Relaxed crystal structures

Ta3Al3Bi4 (P4/mmm), relaxed in r2SCAN+rVV10:
{"group": "P4/mmm", "cell": {"a": 3.566, "c": 18.239}, "sites": [["Ta", "1a", 0, 0, 0], ["Ta", "2h", 0.5, 0.5, 0.0775], ["Al", "1d", 0.5, 0.5, 0.5], ["Al", "2g", 0, 0, 0.1503], ["Bi", "2g", 0, 0, 0.4127], ["Bi", "2h", 0.5, 0.5, 0.2463]]}

Ta3Al3Bi4 (P3m1), relaxed in r2SCAN+rVV10:
{"group": "P3m1", "cell": {"a": 5.019, "c": 85.413}, "sites": [["Ta", "1a", 0, 0, 0.9728], ["Ta", "1b", "1/3", "2/3", 0.971], ["Ta", "1c", "2/3", "1/3", 0.9852], ["Al", "3d", 0.1686, 0.8314, -0.0001], ["Ta", "1c", "2/3", "1/3", 0.0191], ["Al", "1a", 0, 0, 0.0252], ["Ta", "1b", "1/3", "2/3", 0.0311], ["Al", "3d", 0.8316, 0.1684, 0.0504], ["Ta", "1b", "1/3", "2/3", 0.0645], ["Ta", "1a", 0, 0, 0.0792], ["Ta", "1c", "2/3", "1/3", 0.0796], ["Ta", "1b", "1/3", "2/3", 0.0944], ["Al", "3d", 0.8351, 0.1649, 0.1084], ["Ta", "1b", "1/3", "2/3", 0.1276], ["Al", "1c", "2/3", "1/3", 0.1338], ["Ta", "1a", 0, 0, 0.14], ["Al", "3d", 0.4983, 0.5017, 0.1592], ["Ta", "1a", 0, 0, 0.1733], ["Ta", "1b", "1/3", "2/3", 0.1882], ["Ta", "1c", "2/3", "1/3", 0.1882], ["Ta", "1a", 0, 0, 0.2031], ["Al", "3d", 0.4982, 0.5018, 0.2172], ["Ta", "1a", 0, 0, 0.2364], ["Al", "1c", "2/3", "1/3", 0.2426], ["Ta", "1b", "1/3", "2/3", 0.2485], ["Al", "3d", 0.8351, 0.1649, 0.268], ["Ta", "1b", "1/3", "2/3", 0.282], ["Ta", "1a", 0, 0, 0.2969], ["Ta", "1c", "2/3", "1/3", 0.2972], ["Ta", "1b", "1/3", "2/3", 0.3112], ["Al", "3d", 0.8339, 0.1661, 0.3269], ["Ta", "1b", "1/3", "2/3", 0.3434], ["Ta", "1a", 0, 0, 0.3549], ["Ta", "1c", "2/3", "1/3", 0.357], ["Bi", "1b", "1/3", "2/3", 0.3762], ["Bi", "1c", "2/3", "1/3", 0.3943], ["Bi", "1a", 0, 0, 0.4117], ["Bi", "1b", "1/3", "2/3", 0.4311], ["Bi", "1c", "2/3", "1/3", 0.449], ["Bi", "1a", 0, 0, 0.4683], ["Bi", "1b", "1/3", "2/3", 0.4864], ["Bi", "1c", "2/3", "1/3", 0.5057], ["Bi", "1a", 0, 0, 0.5236], ["Bi", "1b", "1/3", "2/3", 0.5429], ["Bi", "1c", "2/3", "1/3", 0.5609], ["Bi", "1a", 0, 0, 0.5802], ["Bi", "1b", "1/3", "2/3", 0.5983], ["Bi", "1c", "2/3", "1/3", 0.6175], ["Bi", "1a", 0, 0, 0.6356], ["Bi", "1b", "1/3", "2/3", 0.6549], ["Bi", "1c", "2/3", "1/3", 0.6729], ["Bi", "1a", 0, 0, 0.6923], ["Bi", "1b", "1/3", "2/3", 0.7103], ["Bi", "1c", "2/3", "1/3", 0.7295], ["Bi", "1a", 0, 0, 0.7476], ["Bi", "1b", "1/3", "2/3", 0.7669], ["Bi", "1c", "2/3", "1/3", 0.7849], ["Bi", "1a", 0, 0, 0.8042], ["Bi", "1b", "1/3", "2/3", 0.8222], ["Bi", "1c", "2/3", "1/3", 0.8414], ["Bi", "1a", 0, 0, 0.8596], ["Bi", "1b", "1/3", "2/3", 0.8788], ["Bi", "1c", "2/3", "1/3", 0.8967], ["Bi", "1a", 0, 0, 0.9163], ["Bi", "1b", "1/3", "2/3", 0.9335], ["Bi", "1c", "2/3", "1/3", 0.9521]]}

TaAl (Fd-3m), relaxed in r2SCAN+rVV10:
{"group": "Fd-3m", "origin": 1, "cell": {"a": 6.414}, "sites": [["Ta", "8a", 0, 0, 0], ["Al", "8b", 0.5, 0.5, 0.5]]}

Ta3Al3Bi4 (C2/m), relaxed in r2SCAN+rVV10:
{"group": "C2/m", "cell": {"a": 9.107, "b": 4.199, "c": 100.943, "beta": 90.34}, "sites": [["Al", "4i", 0.1541, 0, 0.0041], ["Ta", "4i", 0.4629, 0, 0.0137], ["Al", "4i", 0.7697, 0, 0.022], ["Ta", "4i", 0.0761, 0, 0.0308], ["Al", "4i", 0.3676, 0, 0.0396], ["Ta", "4i", 0.66, 0, 0.0482], ["Al", "4i", 0.9541, 0, 0.0566], ["Ta", "4i", 0.2476, 0, 0.0653], ["Al", "4i", 0.5404, 0, 0.0737], ["Ta", "4i", 0.8332, 0, 0.0822], ["Al", "4i", 0.1262, 0, 0.0907], ["Ta", "4i", 0.4192, 0, 0.0993], ["Al", "4i", 0.7117, 0, 0.1077], ["Ta", "4i", 1.0043, 0, 0.1162], ["Al", "4i", 0.2975, 0, 0.1247], ["Ta", "4i", 0.5904, 0, 0.1333], ["Al", "4i", 0.8828, 0, 0.1417], ["Ta", "4i", 0.1755, 0, 0.1502], ["Al", "4i", 0.4687, 0, 0.1587], ["Ta", "4i", 0.761, 0, 0.1672], ["Al", "4i", 0.0526, 0, 0.1757], ["Ta", "4i", 0.3458, 0, 0.1843], ["Al", "4i", 0.6376, 0, 0.1928], ["Ta", "4i", 0.9352, 0, 0.2009], ["Bi", "4i", 0.2382, 0, 0.213], ["Bi", "4i", 0.9396, 0, 0.2318], ["Bi", "4i", 0.6534, 0, 0.248], ["Bi", "4i", 0.3075, 0, 0.2666], ["Bi", "4i", 0.0437, 0, 0.2849], ["Bi", "4i", 0.6817, 0, 0.3032], ["Bi", "4i", 0.4265, 0, 0.3223], ["Bi", "4i", 0.0638, 0, 0.3402], ["Bi", "4i", 0.812, 0, 0.3599], ["Bi", "4i", 0.4512, 0, 0.3775], ["Bi", "4i", 0.2012, 0, 0.3975], ["Bi", "4i", 0.8415, 0, 0.415], ["Bi", "4i", 0.5921, 0, 0.435], ["Bi", "4i", 0.2329, 0, 0.4524], ["Bi", "4i", 0.9837, 0, 0.4725], ["Bi", "4i", 0.6246, 0, 0.49]]}

Ta3Al3Bi4 (Cm), relaxed in r2SCAN+rVV10:
{"group": "Cm", "cell": {"a": 8.78, "b": 5, "c": 87.84, "beta": 89.81}, "sites": [["Ta", "2a", 0, 0, 0.9736], ["Ta", "2a", 0.3331, 0, 0.9718], ["Ta", "2a", 0.6649, 0, 0.9856], ["Al", "2a", 0.1667, 0, -0.0001], ["Al", "4b", 0.9137, 0.2528, -0.0002], ["Ta", "2a", 0.6643, 0, 0.0186], ["Al", "2a", -0.0033, 0, 0.0244], ["Ta", "2a", 0.3294, 0, 0.0301], ["Al", "2a", 0.8267, 0, 0.0489], ["Al", "4b", 0.5796, 0.2475, 0.049], ["Ta", "2a", 0.3282, 0, 0.0626], ["Ta", "2a", -0.0067, 0, 0.0767], ["Ta", "2a", 0.6605, 0, 0.0774], ["Ta", "2a", 0.3256, 0, 0.0916], ["Al", "2a", 0.8272, 0, 0.1053], ["Al", "4b", 0.5743, 0.2526, 0.1051], ["Ta", "2a", 0.3249, 0, 0.1238], ["Al", "2a", 0.6574, 0, 0.1298], ["Ta", "2a", -0.0101, 0, 0.1357], ["Al", "2a", 0.4876, 0, 0.1544], ["Al", "4b", 0.2404, 0.2475, 0.1545], ["Ta", "2a", -0.011, 0, 0.1681], ["Ta", "2a", 0.3221, 0, 0.1826], ["Ta", "2a", 0.6545, 0, 0.1826], ["Ta", "2a", -0.0123, 0, 0.1971], ["Al", "2a", 0.4855, 0, 0.2108], ["Al", "4b", 0.2383, 0.2474, 0.2107], ["Ta", "2a", -0.0132, 0, 0.2294], ["Al", "2a", 0.6536, 0, 0.2354], ["Ta", "2a", 0.3206, 0, 0.2411], ["Al", "2a", 0.8221, 0, 0.26], ["Al", "4b", 0.5693, 0.2525, 0.2601], ["Ta", "2a", 0.3198, 0, 0.2736], ["Ta", "2a", -0.0141, 0, 0.2882], ["Ta", "2a", 0.6532, 0, 0.2884], ["Ta", "2a", 0.3188, 0, 0.302], ["Al", "2a", 0.8188, 0, 0.3173], ["Al", "4b", 0.568, 0.2509, 0.3173], ["Ta", "2a", 0.3176, 0, 0.3333], ["Ta", "2a", -0.017, 0, 0.3445], ["Ta", "2a", 0.6492, 0, 0.3464], ["Bi", "2a", 0.3081, 0, 0.3651], ["Bi", "2a", 0.6455, 0, 0.3825], ["Bi", "2a", 0.9559, 0, 0.3995], ["Bi", "2a", 0.3436, 0, 0.419], ["Bi", "2a", 0.6319, 0, 0.4379], ["Bi", "2a", 0.0195, 0, 0.4567], ["Bi", "2a", 0.3022, 0, 0.4763], ["Bi", "2a", 0.6884, 0, 0.495], ["Bi", "2a", 0.969, 0, 0.5148], ["Bi", "2a", 0.3549, 0, 0.5334], ["Bi", "2a", 0.6347, 0, 0.5534], ["Bi", "2a", 0.0197, 0, 0.5719], ["Bi", "2a", 0.2991, 0, 0.5919], ["Bi", "2a", 0.6839, 0, 0.6105], ["Bi", "2a", 0.9633, 0, 0.6305], ["Bi", "2a", 0.3481, 0, 0.649], ["Bi", "2a", 0.6274, 0, 0.6691], ["Bi", "2a", 0.0122, 0, 0.6876], ["Bi", "2a", 0.2914, 0, 0.7077], ["Bi", "2a", 0.6761, 0, 0.7262], ["Bi", "2a", 0.9553, 0, 0.7462], ["Bi", "2a", 0.34, 0, 0.7647], ["Bi", "2a", 0.6197, 0, 0.7847], ["Bi", "2a", 0.0054, 0, 0.8033], ["Bi", "2a", 0.2859, 0, 0.8232], ["Bi", "2a", 0.672, 0, 0.8419], ["Bi", "2a", 0.9548, 0, 0.8614], ["Bi", "2a", 0.3431, 0, 0.8803], ["Bi", "2a", 0.6323, 0, 0.899], ["Bi", "2a", 0.0227, 0, 0.9188], ["Bi", "2a", 0.3334, 0, 0.9355], ["Bi", "2a", 0.672, 0, 0.9535]]}

Ta3Al3Bi4 (I-43d), relaxed in r2SCAN+rVV10:
{"group": "I-43d", "cell": {"a": 9.913}, "sites": [["Ta", "12a", 0.375, 0, 0.25], ["Al", "12b", 0.875, 0, 0.25], ["Bi", "16c", 0.1604, 0.1604, 0.1604]]}

Ta3Al3Bi4 (P6/mmm), relaxed in r2SCAN+rVV10:
{"group": "P6/mmm", "cell": {"a": 5.729, "c": 8.906}, "sites": [["Ta", "3f", 0.5, 0, 0], ["Al", "1a", 0, 0, 0], ["Al", "2e", 0, 0, 0.2983], ["Bi", "4h", "1/3", "2/3", 0.2828]]}

Ta3Al3Bi4 (C2/m), relaxed in r2SCAN+rVV10:
{"group": "C2/m", "cell": {"a": 9.142, "b": 4.074, "c": 103.276, "beta": 88.57}, "sites": [["Al", "4i", 0.1506, 0, 0.0042], ["Ta", "4i", 0.4523, 0, 0.0134], ["Al", "4i", 0.7662, 0, 0.0215], ["Ta", "4i", 0.0853, 0, 0.0305], ["Al", "4i", 0.3735, 0, 0.0392], ["Al", "4i", 0.6616, 0, 0.0477], ["Al", "4i", 0.9518, 0, 0.0557], ["Ta", "4i", 0.2419, 0, 0.0641], ["Al", "4i", 0.5418, 0, 0.0729], ["Ta", "4i", 0.8407, 0, 0.0814], ["Al", "4i", 0.1331, 0, 0.09], ["Ta", "4i", 0.4252, 0, 0.0987], ["Al", "4i", 0.7189, 0, 0.1071], ["Ta", "4i", 0.0125, 0, 0.1158], ["Al", "4i", 0.3051, 0, 0.1243], ["Ta", "4i", 0.5979, 0, 0.1328], ["Al", "4i", 0.89, 0, 0.1414], ["Ta", "4i", 0.1822, 0, 0.15], ["Al", "4i", 0.4767, 0, 0.1584], ["Ta", "4i", 0.7706, 0, 0.1671], ["Al", "4i", 0.0673, 0, 0.1763], ["Ta", "4i", 0.3663, 0, 0.1843], ["Ta", "4i", 0.6615, 0, 0.1937], ["Ta", "4i", 0.9665, 0, 0.2028], ["Bi", "4i", 0.2627, 0, 0.2135], ["Bi", "4i", 0.9676, 0, 0.2337], ["Bi", "4i", 0.6732, 0, 0.2492], ["Bi", "4i", 0.3208, 0, 0.2685], ["Bi", "4i", 0.0526, 0, 0.2863], ["Bi", "4i", 0.6854, 0, 0.3047], ["Bi", "4i", 0.4267, 0, 0.3236], ["Bi", "4i", 0.0625, 0, 0.3414], ["Bi", "4i", 0.809, 0, 0.361], ["Bi", "4i", 0.4481, 0, 0.3783], ["Bi", "4i", 0.1969, 0, 0.3983], ["Bi", "4i", 0.838, 0, 0.4154], ["Bi", "4i", 0.5881, 0, 0.4356], ["Bi", "4i", 0.2305, 0, 0.4526], ["Bi", "4i", 0.9814, 0, 0.4729], ["Bi", "4i", 0.6244, 0, 0.4898]]}

Ta3Al3Bi4 (Cm), relaxed in r2SCAN+rVV10:
{"group": "Cm", "cell": {"a": 9.119, "b": 4.226, "c": 100.522, "beta": 91.27}, "sites": [["Al", "2a", 0.147, 0, 0.0043], ["Ta", "2a", 0.4407, 0, 0.0128], ["Al", "2a", 0.7344, 0, 0.0213], ["Ta", "2a", 0.0279, 0, 0.0298], ["Al", "2a", 0.3217, 0, 0.0383], ["Ta", "2a", 0.6155, 0, 0.0467], ["Al", "2a", 0.9091, 0, 0.0552], ["Ta", "2a", 0.2029, 0, 0.0637], ["Al", "2a", 0.4965, 0, 0.0722], ["Ta", "2a", 0.7901, 0, 0.0807], ["Al", "2a", 0.0841, 0, 0.0892], ["Ta", "2a", 0.3781, 0, 0.0977], ["Al", "2a", 0.6715, 0, 0.1062], ["Ta", "2a", 0.965, 0, 0.1147], ["Al", "2a", 0.2591, 0, 0.1231], ["Ta", "2a", 0.553, 0, 0.1317], ["Al", "2a", 0.8462, 0, 0.1402], ["Ta", "2a", 0.1399, 0, 0.1486], ["Al", "2a", 0.434, 0, 0.1571], ["Ta", "2a", 0.7271, 0, 0.1656], ["Al", "2a", 0.0196, 0, 0.1741], ["Ta", "2a", 0.3137, 0, 0.1826], ["Al", "2a", 0.6065, 0, 0.1911], ["Ta", "2a", 0.9049, 0, 0.1992], ["Ta", "2a", 0.8533, 0, 0.9958], ["Al", "2a", 0.5597, 0, 0.9873], ["Ta", "2a", 0.2662, 0, 0.9788], ["Al", "2a", 0.9723, 0, 0.9704], ["Ta", "2a", 0.6787, 0, 0.9619], ["Al", "2a", 0.385, 0, 0.9534], ["Ta", "2a", 0.0912, 0, 0.9449], ["Al", "2a", 0.7976, 0, 0.9364], ["Ta", "2a", 0.504, 0, 0.9279], ["Al", "2a", 0.2101, 0, 0.9194], ["Ta", "2a", 0.9163, 0, 0.9109], ["Al", "2a", 0.6226, 0, 0.9024], ["Ta", "2a", 0.3291, 0, 0.894], ["Al", "2a", 0.0351, 0, 0.8855], ["Ta", "2a", 0.741, 0, 0.8769], ["Al", "2a", 0.4478, 0, 0.8685], ["Ta", "2a", 0.1546, 0, 0.86], ["Al", "2a", 0.8597, 0, 0.8514], ["Ta", "2a", 0.5653, 0, 0.8431], ["Al", "2a", 0.2716, 0, 0.8343], ["Ta", "2a", 0.9781, 0, 0.8258], ["Al", "2a", 0.6768, 0, 0.8171], ["Ta", "2a", 0.3787, 0, 0.8089], ["Al", "2a", 0.0759, 0, 0.7999], ["Bi", "2a", 0.2105, 0, 0.2114], ["Bi", "2a", 0.9137, 0, 0.2301], ["Bi", "2a", 0.6305, 0, 0.2464], ["Bi", "2a", 0.2865, 0, 0.2649], ["Bi", "2a", 0.0261, 0, 0.2832], ["Bi", "2a", 0.6661, 0, 0.3015], ["Bi", "2a", 0.4137, 0, 0.3206], ["Bi", "2a", 0.0531, 0, 0.3386], ["Bi", "2a", 0.804, 0, 0.3582], ["Bi", "2a", 0.4448, 0, 0.3759], ["Bi", "2a", 0.1975, 0, 0.3958], ["Bi", "2a", 0.8394, 0, 0.4133], ["Bi", "2a", 0.5926, 0, 0.4333], ["Bi", "2a", 0.2349, 0, 0.4508], ["Bi", "2a", 0.9883, 0, 0.4708], ["Bi", "2a", 0.6308, 0, 0.4883], ["Bi", "2a", 0.3842, 0, 0.5084], ["Bi", "2a", 0.0265, 0, 0.5259], ["Bi", "2a", 0.7798, 0, 0.5459], ["Bi", "2a", 0.4217, 0, 0.5634], ["Bi", "2a", 0.1744, 0, 0.5833], ["Bi", "2a", 0.8153, 0, 0.601], ["Bi", "2a", 0.5669, 0, 0.6207], ["Bi", "2a", 0.2062, 0, 0.6386], ["Bi", "2a", 0.9556, 0, 0.658], ["Bi", "2a", 0.5923, 0, 0.6762], ["Bi", "2a", 0.337, 0, 0.6949], ["Bi", "2a", 0.9698, 0, 0.7138], ["Bi", "2a", 0.7065, 0, 0.7316], ["Bi", "2a", 0.3473, 0, 0.7513], ["Bi", "2a", 0.0623, 0, 0.7671], ["Bi", "2a", 0.7794, 0, 0.7878]]}

Ta3Al3Bi4 (Cm), relaxed in r2SCAN+rVV10:
{"group": "Cm", "cell": {"a": 8.832, "b": 5.034, "c": 86.617, "beta": 89.03}, "sites": [["Al", "2a", 0.3333, 0, 0.9748], ["Ta", "2a", 0.6676, 0, 0.9832], ["Al", "2a", 0.1659, 0, 0.0015], ["Al", "4b", 0.9156, 0.2509, 0.0015], ["Ta", "2a", 0.6637, 0, 0.0148], ["Ta", "2a", -0.0048, 0, 0.0297], ["Ta", "2a", 0.3281, 0, 0.0301], ["Ta", "2a", 0.6598, 0, 0.044], ["Al", "2a", 0.1572, 0, 0.0594], ["Al", "4b", 0.9071, 0.2502, 0.0594], ["Ta", "2a", 0.6544, 0, 0.0747], ["Ta", "2a", -0.0139, 0, 0.0887], ["Ta", "2a", 0.3186, 0, 0.089], ["Ta", "2a", 0.6499, 0, 0.1036], ["Al", "2a", 0.1458, 0, 0.1173], ["Al", "4b", 0.8988, 0.2473, 0.1172], ["Ta", "2a", 0.6451, 0, 0.1363], ["Al", "2a", 0.3109, 0, 0.1422], ["Ta", "2a", -0.0234, 0, 0.148], ["Al", "2a", 0.4758, 0, 0.1671], ["Al", "4b", 0.2229, 0.2527, 0.1672], ["Ta", "2a", -0.0283, 0, 0.1808], ["Ta", "2a", 0.3029, 0, 0.1955], ["Ta", "2a", 0.6356, 0, 0.1957], ["Ta", "2a", -0.033, 0, 0.2096], ["Al", "2a", 0.4644, 0, 0.2251], ["Al", "4b", 0.2144, 0.2499, 0.2251], ["Ta", "2a", -0.0381, 0, 0.2404], ["Ta", "2a", 0.2931, 0, 0.2545], ["Ta", "2a", 0.6258, 0, 0.2547], ["Ta", "2a", -0.0427, 0, 0.2689], ["Al", "2a", 0.4546, 0, 0.2841], ["Al", "4b", 0.2047, 0.2498, 0.2841], ["Ta", "2a", -0.048, 0, 0.2996], ["Ta", "2a", 0.2836, 0, 0.3135], ["Ta", "2a", 0.6167, 0, 0.3138], ["Ta", "2a", -0.052, 0, 0.3288], ["Al", "2a", 0.4458, 0, 0.3421], ["Al", "4b", 0.1961, 0.2492, 0.342], ["Ta", "2a", -0.056, 0, 0.3604], ["Al", "2a", 0.2781, 0, 0.3688], ["Bi", "2a", 0.6157, 0, 0.376], ["Bi", "2a", -0.0391, 0, 0.3954], ["Bi", "2a", 0.2736, 0, 0.4114], ["Bi", "2a", 0.6539, 0, 0.4312], ["Bi", "2a", 0.9451, 0, 0.4494], ["Bi", "2a", 0.338, 0, 0.4692], ["Bi", "2a", 0.6214, 0, 0.4882], ["Bi", "2a", 0.0107, 0, 0.5074], ["Bi", "2a", 0.2908, 0, 0.5268], ["Bi", "2a", 0.6781, 0, 0.5459], ["Bi", "2a", 0.9566, 0, 0.5656], ["Bi", "2a", 0.3422, 0, 0.5845], ["Bi", "2a", 0.6198, 0, 0.6043], ["Bi", "2a", 0.0044, 0, 0.6231], ["Bi", "2a", 0.2815, 0, 0.6431], ["Bi", "2a", 0.6657, 0, 0.6618], ["Bi", "2a", 0.9427, 0, 0.6818], ["Bi", "2a", 0.327, 0, 0.7005], ["Bi", "2a", 0.6041, 0, 0.7205], ["Bi", "2a", -0.0112, 0, 0.7393], ["Bi", "2a", 0.2665, 0, 0.7591], ["Bi", "2a", 0.6521, 0, 0.778], ["Bi", "2a", 0.9308, 0, 0.7977], ["Bi", "2a", 0.3184, 0, 0.8168], ["Bi", "2a", 0.5986, 0, 0.8362], ["Bi", "2a", -0.0119, 0, 0.8554], ["Bi", "2a", 0.2718, 0, 0.8744], ["Bi", "2a", 0.665, 0, 0.8942], ["Bi", "2a", 0.9564, 0, 0.9123], ["Bi", "2a", 0.3367, 0, 0.9322], ["Bi", "2a", 0.6495, 0, 0.9481], ["Bi", "2a", -0.0044, 0, 0.9676]]}

Ta3Al3Bi4 (P21/c), relaxed in r2SCAN+rVV10:
{"group": "P2_1/c", "cell": {"a": 29.854, "b": 5.013, "c": 13.693, "beta": 104.33}, "sites": [["Ta", "4e", 0.0154, 0.2501, 0.0474], ["Ta", "4e", 0.0153, 0.7491, 0.2191], ["Ta", "4e", 0.079, 0.2495, 0.2316], ["Ta", "4e", 0.0789, 0.7502, 0.6037], ["Ta", "4e", 0.1545, 0.2487, 0.3977], ["Ta", "4e", 0.1543, 0.751, 0.5193], ["Al", "4e", 0.0613, 0.0003, 0.9081], ["Al", "4e", 0.0614, 0.5004, 0.9082], ["Al", "4e", 0.1137, 0.2496, 0.0587], ["Al", "4e", 0.1137, 0.7491, 0.314], ["Al", "4e", 0.1663, 0.0003, 0.7145], ["Al", "4e", 0.1665, -0.0004, 0.2147], ["Bi", "4e", 0.2225, 0.7488, 0.392], ["Bi", "4e", 0.2235, 0.2495, 0.0997], ["Bi", "4e", 0.3344, 0.5482, 0.2473], ["Bi", "4e", 0.3358, 0.536, 0.9119], ["Bi", "4e", 0.3363, 0.5538, 0.5786], ["Bi", "4e", 0.4402, 0.0434, 0.8024], ["Bi", "4e", 0.4418, 0.0449, 0.1377], ["Bi", "4e", 0.4418, 0.0481, 0.4703]]}
